Relaxed structures from a DFT study of Se on In's site in free-standing monolayer InSe

They can include metastable forms and reference structures, such as a clean host or a free molecule. Learned potentials proposed many of the starting structures, and made any amorphous part.

A slab (In71Se73, net moment 1 μB), relaxed in r2SCAN+rVV10:
144
Lattice="24.0428 0 0 -12.0214 20.8217 0 0 0 21" pbc="T T F"
Se -9.87 19.587 7.689
Se -7.962 16.143 7.778
Se 11.941 16.159 7.796
Se -5.954 19.662 7.789
Se 3.992 2.345 7.888
Se 8.022 2.317 7.878
Se 12.033 2.313 7.886
Se 16.042 2.307 7.909
Se 20.042 2.283 7.944
Se -1.994 5.76 7.944
Se 2 5.791 7.898
Se 6.005 5.79 7.891
Se 10.02 5.783 7.882
Se 14.034 5.777 7.89
Se 18.045 5.769 7.916
Se -4 9.237 7.899
Se -0.002 9.238 7.914
Se 8.008 9.247 7.877
Se 12.021 9.244 7.872
Se 16.037 9.24 7.882
Se 4.001 9.252 7.893
Se -5.998 12.699 7.863
Se -1.994 12.712 7.879
Se 2.003 12.72 7.892
Se 5.997 12.717 7.877
Se 9.996 12.705 7.862
Se 14.025 12.709 7.855
Se -3.984 16.182 7.853
Se 0.014 16.19 7.882
Se 4.017 16.199 7.905
Se 8.002 16.19 7.908
Se 9.939 19.597 7.947
Se -1.979 19.666 7.874
Se 2.022 19.662 7.894
Se 6.043 19.669 7.946
Se 0.008 2.363 7.973
In -11.948 20.704 8.752
In 14.019 17.259 8.953
In 10.015 10.4 9.148
In 14.026 10.399 9.144
In -8.004 13.86 9.119
In -4.002 13.872 9.138
In 12.008 13.862 9.115
In -1.992 17.349 9.144
In -5.999 17.358 9.082
In -7.948 20.818 9.076
In -3.99 20.815 9.135
In 12.042 0 9.162
In 2.047 3.516 9.246
In 6.024 3.477 9.157
In 10.03 3.47 9.156
In 14.035 3.466 9.172
In 18.035 3.459 9.203
In -4.004 6.935 9.195
In 0.01 6.933 9.206
In 4.003 6.946 9.175
In 8.018 6.94 9.159
In 12.027 6.936 9.157
In 16.034 6.932 9.172
In -2.005 10.408 9.173
In 2.003 10.411 9.174
In 6.01 10.411 9.158
In 18.036 10.397 9.162
In 0.001 13.879 9.162
In 4.007 13.881 9.169
In 8 13.866 9.158
In 6.012 17.348 9.212
In 2.01 17.35 9.173
In 4.017 20.815 9.193
In 20.007 0.016 9.327
In 21.99 3.465 9.255
In 10.006 17.263 9.263
Se 0.821 0.495 11.243
In 13.935 17.261 11.716
In 4.123 0.021 11.85
In 8.024 0.001 11.926
In 12.03 0.002 11.946
In 6.022 3.483 11.942
In 10.028 3.474 11.941
In 8.02 6.945 11.944
In 12.026 6.942 11.943
In 6.015 10.423 11.942
In 10.018 10.41 11.932
In 14.024 10.413 11.928
In 18.017 10.429 11.948
In -4.017 13.887 11.921
In -0.009 13.887 11.947
In 8.002 13.889 11.941
In 11.999 13.882 11.903
In 16.006 13.91 11.907
In -6.017 17.374 11.87
In -2.01 17.354 11.928
In 14.031 3.469 11.957
In 18.04 3.455 11.99
In 22.007 3.479 12.033
In 2.015 3.565 12.025
In 16.03 6.942 11.957
In -4.016 6.956 11.981
In 0.008 6.955 11.995
In 4.012 6.968 11.963
In -2.015 10.425 11.957
In 2.001 10.423 11.959
In 4.004 13.885 11.955
In 1.998 17.354 11.958
In 6.014 17.356 11.999
In 9.995 17.458 12.049
In 4.018 20.812 11.977
In 8.122 20.763 12.113
Se -10.209 19.775 12.748
Se -8.083 16.287 13.111
Se 4.02 2.287 13.195
Se 8.02 2.31 13.207
Se 12.019 2.314 13.224
Se 16.017 2.313 13.246
Se 6.016 5.788 13.222
Se 10.021 5.785 13.218
Se 14.022 5.788 13.227
Se 18.025 5.79 13.244
Se -4.025 9.283 13.237
Se -0.01 9.283 13.24
Se 4.016 9.279 13.231
Se 8.018 9.257 13.215
Se 12.024 9.26 13.21
Se 16.02 9.265 13.22
Se -2.024 12.744 13.22
Se 1.992 12.735 13.228
Se 6.007 12.722 13.225
Se 10.019 12.724 13.2
Se 14.017 12.741 13.179
Se -6.039 12.764 13.198
Se -4.043 16.209 13.177
Se -0.022 16.199 13.22
Se 3.987 16.188 13.24
Se 8.003 16.161 13.245
Se 12.049 16.191 13.176
Se -5.995 19.648 13.216
Se -2.008 19.665 13.207
Se 1.99 19.664 13.236
Se 20.019 2.321 13.302
Se 0.009 2.387 13.267
Se -2.008 5.818 13.27
Se 2.029 5.869 13.311
Se 5.986 19.66 13.271
Se 10.095 19.674 13.282

A slab (In71Se73, net moment 1 μB), relaxed in rev-vdW-DF2:
144
Lattice="24.2958 0 0 -12.1479 21.0408 0 0 0 21" pbc="T T F"
Se -8.053 16.308 7.634
Se -10.017 19.809 7.606
Se -6.006 19.862 7.64
Se 8.104 2.347 7.729
Se 12.165 2.338 7.747
Se 4.025 2.406 7.714
Se 10.128 5.846 7.738
Se 6.073 5.858 7.738
Se 12.147 9.342 7.735
Se 16.205 9.334 7.744
Se 4.043 9.352 7.748
Se 8.095 9.35 7.739
Se -6.056 12.827 7.72
Se -2.011 12.841 7.742
Se 10.109 12.847 7.733
Se 14.168 12.844 7.723
Se 6.069 12.86 7.746
Se -4.021 16.349 7.706
Se 12.079 16.345 7.699
Se 0.021 16.361 7.742
Se -1.991 19.872 7.723
Se 16.223 2.335 7.784
Se -2.007 5.791 7.841
Se 2.013 5.83 7.801
Se 14.184 5.837 7.754
Se 18.237 5.823 7.784
Se -4.034 9.324 7.761
Se 0.001 9.329 7.776
Se 2.03 12.854 7.755
Se 4.067 16.374 7.773
Se 8.102 16.377 7.79
Se 2.055 19.873 7.762
Se 6.127 19.883 7.833
Se 0.01 2.331 7.869
Se 20.283 2.321 7.864
Se 10.132 19.863 7.858
In 4.124 0.025 8.875
In -6.064 17.527 8.945
In 14.188 17.451 8.865
In -11.995 20.946 8.917
In 8.126 -0.001 8.995
In 12.17 0.001 9.035
In 6.078 3.52 9.017
In 10.134 3.509 9.025
In 4.051 7.019 9.047
In 8.102 7.015 9.029
In 12.154 7.008 9.032
In 16.206 7.002 9.05
In -6.063 10.499 9.032
In 6.071 10.52 9.032
In 10.122 10.512 9.026
In 14.175 10.507 9.021
In -8.084 14.001 8.99
In -4.041 14.014 9.01
In 0.004 14.024 9.036
In 4.051 14.028 9.048
In 8.094 14.02 9.041
In 12.138 14.012 9.009
In -2.01 17.532 9.011
In 16.216 0 9.078
In 2.041 3.52 9.149
In 14.186 3.503 9.051
In 18.234 3.5 9.103
In -4.041 6.998 9.079
In 0.003 7.009 9.105
In -2.021 10.511 9.052
In 2.024 10.517 9.05
In 2.034 17.535 9.051
In 6.08 17.533 9.096
In 10.121 17.507 9.128
In 20.265 0.008 9.196
In 22.275 3.486 9.21
Se -11.981 20.962 11.616
In 4.156 0.092 11.663
In 14.147 17.386 11.652
In 8.099 0.005 11.806
In 12.14 0.003 11.841
In 6.065 3.525 11.826
In 10.124 3.51 11.831
In 8.101 7.015 11.835
In 12.148 7.012 11.839
In 6.071 10.524 11.838
In 10.122 10.515 11.832
In 14.169 10.515 11.827
In 18.214 10.527 11.838
In -4.057 14.032 11.815
In -0.008 14.033 11.842
In 8.083 14.016 11.847
In 12.127 14.02 11.818
In 16.193 14.022 11.8
In -6.084 17.539 11.752
In -2.032 17.539 11.817
In 16.179 0 11.883
In 14.172 3.507 11.858
In 18.226 3.505 11.909
In -4.061 7.035 11.884
In -0.001 7.029 11.912
In 4.052 7.037 11.852
In 16.195 7.013 11.857
In -2.033 10.531 11.859
In 2.022 10.528 11.857
In 4.043 14.027 11.855
In 2.014 17.536 11.858
In 6.064 17.528 11.903
In 10.083 17.579 11.936
In -1.989 3.512 12.021
In 1.953 3.52 11.958
In 8.114 21.015 12.006
Se -10.151 19.877 12.74
Se 4.058 2.31 13.111
Se 8.089 2.334 13.102
Se 12.135 2.338 13.133
Se 6.079 5.848 13.129
Se 10.122 5.843 13.126
Se 14.164 5.849 13.141
Se 4.056 9.371 13.143
Se 8.099 9.351 13.124
Se 12.148 9.352 13.123
Se 16.189 9.362 13.13
Se 6.064 12.847 13.14
Se -6.088 12.879 13.11
Se -2.043 12.881 13.129
Se 2.012 12.868 13.14
Se 10.123 12.851 13.124
Se 14.17 12.866 13.096
Se -8.117 16.395 13.054
Se -4.083 16.384 13.08
Se -0.026 16.371 13.129
Se 12.176 16.365 13.101
Se -6.111 19.869 13.058
Se -2.048 19.872 13.113
Se 16.177 2.34 13.171
Se 20.224 2.35 13.237
Se -2.049 5.912 13.205
Se 2.057 5.902 13.181
Se 18.208 5.862 13.171
Se -4.067 9.387 13.153
Se -0.006 9.388 13.164
Se 8.073 16.316 13.173
Se 4.021 16.354 13.16
Se 1.992 19.87 13.152
Se 6.016 19.859 13.199
Se 9.987 19.778 13.35
Se 0.007 2.538 13.394

A slab (In71Se73, charge -1), relaxed in rev-vdW-DF2:
144
Lattice="24.2958 0 0 -12.1479 21.0408 0 0 0 21" pbc="T T F"
Se -9.938 19.768 7.374
Se -8.039 16.299 7.578
Se 12.061 16.331 7.623
Se -6.02 19.877 7.609
Se 8.095 2.345 7.702
Se 12.169 2.337 7.722
Se 6.061 5.845 7.711
Se 10.127 5.838 7.707
Se 14.192 5.829 7.728
Se -4.029 9.315 7.741
Se 4.035 9.343 7.718
Se 8.089 9.336 7.698
Se 12.151 9.331 7.692
Se 16.215 9.322 7.714
Se -6.054 12.821 7.682
Se -2.011 12.836 7.713
Se 2.026 12.85 7.724
Se 10.102 12.831 7.67
Se 14.175 12.831 7.662
Se 6.06 12.851 7.696
Se -4.017 16.35 7.663
Se 0.021 16.364 7.71
Se 4.067 16.375 7.733
Se 8.099 16.367 7.747
Se 10.078 19.807 7.715
Se -1.995 19.878 7.7
Se 2.063 19.876 7.734
Se 16.241 2.334 7.766
Se -0.001 2.38 7.797
Se 3.982 2.392 7.757
Se 2.005 5.813 7.807
Se 18.252 5.812 7.77
Se -0.003 9.317 7.763
Se 6.148 19.891 7.817
Se 20.321 2.317 7.896
Se -1.999 5.756 7.894
In -11.99 20.89 8.579
In 14.177 17.477 8.742
In 12.137 14.007 8.935
In 16.207 14.003 8.939
In -6.063 17.54 8.896
In -8.087 21.024 8.879
In 6.06 3.507 9.001
In 10.128 3.5 8.995
In 14.199 3.494 9.025
In 4.039 7.008 9.029
In 8.09 7.001 8.994
In 12.157 7 8.996
In 16.22 6.99 9.025
In -6.057 10.497 9.003
In -2.019 10.506 9.031
In 2.021 10.511 9.024
In 6.065 10.515 8.989
In 10.119 10.506 8.975
In 14.179 10.502 8.974
In -4.042 14.018 8.97
In 0.003 14.026 9.003
In 4.053 14.029 9.006
In 8.09 14.012 8.987
In -2.013 17.533 8.977
In 2.04 17.536 9.017
In -4.04 21.038 8.97
In 0.027 21.038 9.007
In 18.259 3.487 9.098
In -4.034 6.992 9.081
In 0.014 7.001 9.122
In 6.087 17.533 9.062
In 10.122 17.505 9.103
In 4.087 21.035 9.057
In 1.995 3.502 9.217
In 8.166 21.026 9.214
In -1.982 3.443 9.297
Se 0.561 0.437 11.089
In 14.074 17.507 11.533
In 4.044 0.007 11.678
In 12.125 14.025 11.741
In 16.162 14.071 11.747
In -6.095 17.562 11.703
In 8.072 0.006 11.78
In 12.146 0 11.812
In 6.046 3.509 11.805
In 10.12 3.502 11.801
In 14.188 3.499 11.832
In 4.044 7.043 11.832
In 8.092 7.005 11.8
In 12.152 7.007 11.801
In 16.21 7.006 11.832
In -2.035 10.537 11.838
In 2.021 10.532 11.832
In 6.073 10.533 11.793
In 10.122 10.515 11.78
In 14.173 10.52 11.779
In -6.089 10.551 11.809
In -4.066 14.044 11.774
In -0.011 14.04 11.808
In 4.048 14.036 11.814
In 8.087 14.029 11.789
In -2.042 17.543 11.783
In 2.02 17.54 11.824
In 18.264 3.49 11.903
In -4.054 7.044 11.881
In 0.011 7.028 11.93
In 6.08 17.539 11.869
In 10.101 17.668 11.923
In 4.068 21.034 11.861
In 1.882 3.495 12.037
In 8.265 20.967 12.035
In -1.885 3.453 12.129
Se -10.424 20.005 12.598
Se -8.189 16.473 12.946
Se 14.162 12.874 13.037
Se -4.099 16.391 13.039
Se 12.191 16.36 13.005
Se -6.115 19.861 13.04
Se 4.056 2.275 13.067
Se 8.089 2.334 13.078
Se 12.139 2.338 13.1
Se 16.188 2.337 13.148
Se 6.079 5.843 13.101
Se 10.124 5.843 13.087
Se 14.166 5.848 13.107
Se -4.081 9.416 13.133
Se 4.068 9.392 13.11
Se 8.101 9.351 13.075
Se 12.149 9.355 13.074
Se 16.187 9.367 13.091
Se -6.117 12.919 13.06
Se -2.053 12.898 13.093
Se 2.013 12.882 13.102
Se 6.073 12.856 13.092
Se 10.128 12.853 13.06
Se 8.092 16.315 13.109
Se -0.029 16.38 13.091
Se 4.027 16.358 13.12
Se -2.054 19.877 13.073
Se 2.002 19.872 13.117
Se 20.239 2.326 13.231
Se -2.057 5.934 13.199
Se 2.082 5.944 13.196
Se 18.21 5.86 13.158
Se -0.007 9.414 13.15
Se 6.053 19.862 13.156
Se 10.136 19.798 13.339
Se 0.04 2.637 13.626

A slab (In71Se73, charge -2, net moment 1 μB), relaxed in rev-vdW-DF2:
144
Lattice="24.2958 0 0 -12.1479 21.0408 0 0 0 21" pbc="T T F"
Se -10.008 19.788 7.416
Se -0.012 2.464 7.497
Se 8.083 2.336 7.618
Se 12.158 2.336 7.632
Se 6.06 5.837 7.611
Se 10.122 5.838 7.614
Se 14.182 5.834 7.629
Se -4.039 9.34 7.631
Se -0.001 9.343 7.645
Se 8.093 9.347 7.616
Se 12.148 9.343 7.613
Se 16.205 9.338 7.626
Se 4.047 9.36 7.618
Se -6.068 12.85 7.614
Se -2.017 12.855 7.631
Se 2.034 12.866 7.638
Se 6.08 12.874 7.625
Se 10.121 12.859 7.618
Se 14.168 12.855 7.613
Se -8.094 16.352 7.614
Se -4.038 16.362 7.613
Se 0.018 16.373 7.634
Se 10.097 19.843 7.623
Se -6.064 19.872 7.605
Se -2.012 19.876 7.624
Se 2.057 19.878 7.647
Se 3.981 2.338 7.695
Se 16.233 2.335 7.663
Se 2.015 5.845 7.675
Se 18.239 5.819 7.652
Se 4.078 16.384 7.657
Se 8.138 16.399 7.718
Se 12.113 16.384 7.676
Se 6.147 19.897 7.747
Se 20.315 2.31 7.799
Se -2.014 5.794 7.751
In 0.112 0.022 8.593
In 6.038 3.496 8.913
In 10.111 3.496 8.904
In 14.193 3.495 8.925
In 4.041 7.015 8.926
In 8.08 7 8.898
In 12.148 7.004 8.903
In 16.216 6.996 8.92
In -6.062 10.515 8.909
In -2.02 10.512 8.928
In 2.024 10.517 8.922
In 6.068 10.53 8.903
In 10.12 10.522 8.9
In 14.175 10.519 8.9
In -8.098 14.026 8.902
In -4.049 14.028 8.906
In 0.006 14.031 8.919
In 4.062 14.039 8.928
In 8.108 14.036 8.934
In 12.145 14.035 8.916
In -6.076 17.541 8.898
In -2.022 17.537 8.909
In 2.045 17.54 8.935
In -10.121 17.566 8.904
In -8.145 20.998 8.92
In -4.061 21.035 8.908
In 0.015 21.034 8.918
In 16.23 0.001 8.968
In 1.938 3.495 9.035
In 18.26 3.493 8.985
In -4.043 7.006 8.957
In 0.01 7.013 8.991
In 6.097 17.545 8.999
In -1.922 3.446 9.111
In 10.15 17.593 9.079
In 8.198 21.017 9.126
Se 0.409 0.456 11.077
In 6.015 3.49 11.715
In 10.101 3.495 11.71
In 14.183 3.497 11.732
In 4.02 7.012 11.729
In 8.076 6.996 11.704
In 12.143 7.005 11.708
In 16.208 7.001 11.727
In -6.075 10.535 11.715
In -2.024 10.519 11.736
In 2.022 10.519 11.731
In 6.064 10.525 11.708
In 10.118 10.519 11.706
In 14.17 10.522 11.705
In -4.057 14.035 11.712
In -0.002 14.034 11.724
In 4.054 14.035 11.736
In 8.095 14.032 11.735
In 12.136 14.039 11.718
In 16.184 14.044 11.706
In -6.089 17.55 11.706
In -2.035 17.539 11.716
In 2.031 17.539 11.743
In -10.155 17.615 11.718
In -8.239 20.982 11.722
In -4.089 21.033 11.715
In -0.007 21.034 11.723
In 1.807 3.328 11.846
In 18.262 3.489 11.787
In -4.05 7.033 11.756
In 0.017 6.998 11.798
In 6.093 17.544 11.805
In 4.066 21.034 11.77
In -1.858 3.411 11.949
In 10.139 17.709 11.905
In 8.291 20.957 11.949
Se 4.021 2.295 12.978
Se 8.077 2.338 12.994
Se 12.134 2.339 13.001
Se 16.186 2.344 13.047
Se 6.069 5.837 13.001
Se 10.116 5.84 12.991
Se 14.163 5.846 13.006
Se -2.06 5.906 13.043
Se 2.061 5.856 13.02
Se 18.211 5.858 13.044
Se 8.094 9.341 12.985
Se 12.145 9.344 12.991
Se -4.068 9.393 13.028
Se 0 9.384 13.038
Se 4.058 9.369 13.01
Se 16.193 9.354 12.996
Se 6.069 12.844 13.016
Se 10.124 12.838 13.009
Se 14.171 12.85 12.994
Se -6.085 12.873 12.998
Se -2.033 12.873 13.006
Se 2.02 12.866 13.011
Se 8.098 16.318 13.044
Se 12.178 16.342 13.011
Se -8.112 16.373 12.972
Se -4.058 16.368 12.996
Se -0.012 16.371 13.011
Se 4.03 16.355 13.045
Se -10.193 19.857 13.041
Se -6.094 19.869 12.991
Se -2.042 19.876 13
Se 2.001 19.874 13.031
Se 20.252 2.341 13.092
Se 6.047 19.877 13.069
Se 10.041 19.78 13.401
Se -0.002 2.711 13.584
